Relaxed structures from a DFT study of gaseous Si(NHSiMe3); name: (trimethylsilylamido)silicon

They can include metastable forms and fragments. An ion may have rearranged or come apart. Learned potentials proposed many of the starting structures.

The neutral form of Si(NHSiMe3) (3 C, 10 H, 1 N and 2 Si atoms, doublet), relaxed in ωB97X-D3(BJ):
16
pbc="F F F"
Si 0.734 3.064 -0.284
C 1.666 -0.461 0.592
Si -0.028 0.087 0.032
C -0.213 -0.205 -1.802
C -1.362 -0.812 0.984
N -0.223 1.81 0.367
H 1.796 -0.303 1.674
H 2.447 0.113 0.068
H 1.828 -1.53 0.377
H -1.21 0.104 -2.154
H 0.54 0.374 -2.361
H -0.075 -1.27 -2.049
H -2.367 -0.488 0.668
H -1.293 -1.899 0.815
H -1.268 -0.635 2.067
H -0.972 2.051 1.007

The cation of Si(NHSiMe3) (3 C, 10 H, 1 N and 2 Si atoms, charge +1, singlet), relaxed in ωB97X-D3(BJ):
16
pbc="F F F"
Si -0.31 2.55 -1.025
C 1.673 -0.551 0.683
Si 0.009 0.028 0.139
C -0.144 0.028 -1.748
C -1.423 -0.818 0.936
N -0.123 1.815 0.426
H 1.796 -0.427 1.77
H 2.485 -0.006 0.179
H 1.788 -1.623 0.457
H -1.116 0.35 -2.165
H 0.678 0.507 -2.309
H -0.074 -1.04 -2.026
H -2.387 -0.428 0.577
H -1.388 -1.898 0.718
H -1.388 -0.701 2.031
H -0.078 2.215 1.357

The anion of Si(NHSiMe3) (3 C, 10 H, 1 N and 2 Si atoms, charge -1, triplet), relaxed in ωB97X-D3(BJ):
16
pbc="F F F"
Si 0.793 3.177 -0.322
C 1.645 -0.473 0.589
Si -0.038 0.173 0.046
C -0.21 -0.232 -1.784
C -1.354 -0.819 0.977
N -0.238 1.831 0.364
H 1.767 -0.368 1.68
H 2.436 0.125 0.109
H 1.788 -1.534 0.317
H -1.222 0.018 -2.143
H 0.505 0.377 -2.361
H -0.015 -1.299 -1.991
H -2.368 -0.52 0.663
H -1.244 -1.9 0.786
H -1.272 -0.658 2.065
H -0.97 2.102 1.005
